Relaxed structures: P4/nmm ZrSiSe(001) on Im-3m W(100)

4 cells of ZrSiSe(001) on 5 of W(100), with [010] along [02-1]; the film is strained by −2.2% and −2.2% in the plane and +3.1% along its normal. The learned potential PET-MAD placed the film on the substrate, for up to three pairs of terminations. DFT then relaxed up to 6 Å on each side of the interface, with the rest of the substrate held and the rest of the film rigid, and the same atoms of each slab alone.

The interface (16 Se, 16 Si, 40 W and 16 Zr atoms), relaxed in r2SCAN+rVV10:
88
Lattice="3.1589 6.3177 0 -6.3177 3.1589 0 0 0 43.2" pbc="T T F"
W -1.573 1.579 7.44
W -4.732 4.738 7.44
W -1.573 4.738 7.44
W 1.586 4.738 7.44
W -1.573 7.897 7.44
W -6.315 3.159 8.835
W -3.156 3.159 8.835
W 0.002 3.159 8.835
W -3.156 6.318 8.835
W 0.002 6.318 8.835
W -1.579 1.58 10.485
W -4.738 4.738 10.485
W -1.579 4.738 10.485
W 1.58 4.738 10.485
W -1.579 7.897 10.485
W 0 0 12.029
W -3.159 3.159 12.029
W 0 3.159 12.029
W -3.159 6.318 12.029
W 0 6.318 12.029
W -1.576 1.575 13.629
W -4.738 4.739 13.626
W -1.582 4.743 13.629
W 1.575 4.736 13.629
W -1.574 7.901 13.629
W -3.152 3.152 15.193
W -0.007 3.167 15.194
W -3.151 6.325 15.193
W 0 6.318 15.161
W 3.151 6.312 15.193
W -4.737 4.739 16.735
W -1.574 1.561 16.812
W 1.561 4.734 16.812
W -1.585 4.758 16.812
W -1.56 7.903 16.812
W -0.002 6.317 18.199
W 0.022 3.044 18.342
W -6.201 3.186 18.34
W -3.184 3.273 18.339
W -3.272 6.3 18.341
Se -4.734 4.745 20.079
Se -1.577 3.169 20.408
Se -3.155 7.906 20.409
Se 0.006 6.329 20.647
Zr -0.789 0.792 21.559
Zr -3.936 2.374 21.56
Zr 0.785 3.963 21.558
Zr -2.359 5.547 21.558
Si -2.362 1.601 23.712
Si 0.008 2.379 23.698
Si -5.523 3.172 23.698
Si -3.157 3.959 23.698
Si -0.787 4.737 23.712
Si 1.596 5.536 23.711
Si -3.944 6.325 23.698
Si -1.586 7.12 23.712
Zr -1.575 3.169 25.883
Zr -4.733 4.748 25.883
Zr 0.005 6.328 25.883
Zr -3.154 7.907 25.883
Se -0.785 0.8 26.974
Se -3.944 2.38 26.974
Se 0.794 3.959 26.974
Se -2.365 5.539 26.974
Se -1.574 3.169 29.255
Se -4.733 4.748 29.255
Se 0.005 6.328 29.255
Se -3.154 7.907 29.255
Zr -0.784 0.799 30.347
Zr -3.943 2.378 30.347
Zr 0.796 3.958 30.347
Zr -2.363 5.537 30.347
Si -2.363 1.593 32.51
Si 0.004 2.381 32.51
Si -5.522 3.172 32.51
Si -3.155 3.961 32.51
Si -0.784 4.752 32.51
Si 1.583 5.54 32.51
Si -3.943 6.331 32.51
Si -1.576 7.12 32.51
Zr -1.575 3.175 34.663
Zr -4.734 4.755 34.663
Zr 0.004 6.334 34.663
Zr -3.155 7.914 34.663
Se -0.786 0.808 35.838
Se -3.945 2.387 35.838
Se 0.794 3.966 35.838
Se -2.365 5.546 35.838

The strained slab of P4/nmm ZrSiSe(001) alone (16 Se, 16 Si and 16 Zr atoms), relaxed in r2SCAN+rVV10:
48
Lattice="3.1589 6.3177 0 -6.3177 3.1589 0 0 0 28.8" pbc="T T F"
Se -1.572 3.172 6.669
Se -4.731 4.751 6.669
Se 0.007 6.331 6.669
Se -3.152 7.91 6.669
Zr -0.783 0.803 7.821
Zr -3.941 2.382 7.821
Zr 0.797 3.962 7.821
Zr -2.362 5.541 7.821
Si -2.362 1.593 9.993
Si 0.007 2.382 9.993
Si -5.521 3.172 9.993
Si -3.152 3.962 9.993
Si -0.783 4.752 9.993
Si 1.586 5.541 9.993
Si -3.941 6.331 9.993
Si -1.573 7.121 9.993
Zr -1.573 3.173 12.17
Zr -4.732 4.752 12.17
Zr 0.007 6.332 12.17
Zr -3.152 7.911 12.17
Se -0.783 0.804 13.261
Se -3.942 2.384 13.261
Se 0.796 3.963 13.261
Se -2.363 5.543 13.261
Se -1.572 3.173 15.542
Se -4.731 4.752 15.542
Se 0.007 6.332 15.542
Se -3.152 7.911 15.542
Zr -0.782 0.802 16.633
Zr -3.941 2.382 16.633
Zr 0.797 3.961 16.633
Zr -2.361 5.541 16.633
Si -2.361 1.597 18.796
Si 0.006 2.385 18.797
Si -5.52 3.176 18.796
Si -3.153 3.965 18.797
Si -0.782 4.755 18.796
Si 1.585 5.544 18.797
Si -3.941 6.335 18.796
Si -1.574 7.123 18.797
Zr -1.573 3.179 20.95
Zr -4.732 4.759 20.95
Zr 0.006 6.338 20.95
Zr -3.153 7.918 20.95
Se -0.784 0.811 22.125
Se -3.943 2.391 22.125
Se 0.795 3.97 22.125
Se -2.363 5.55 22.125
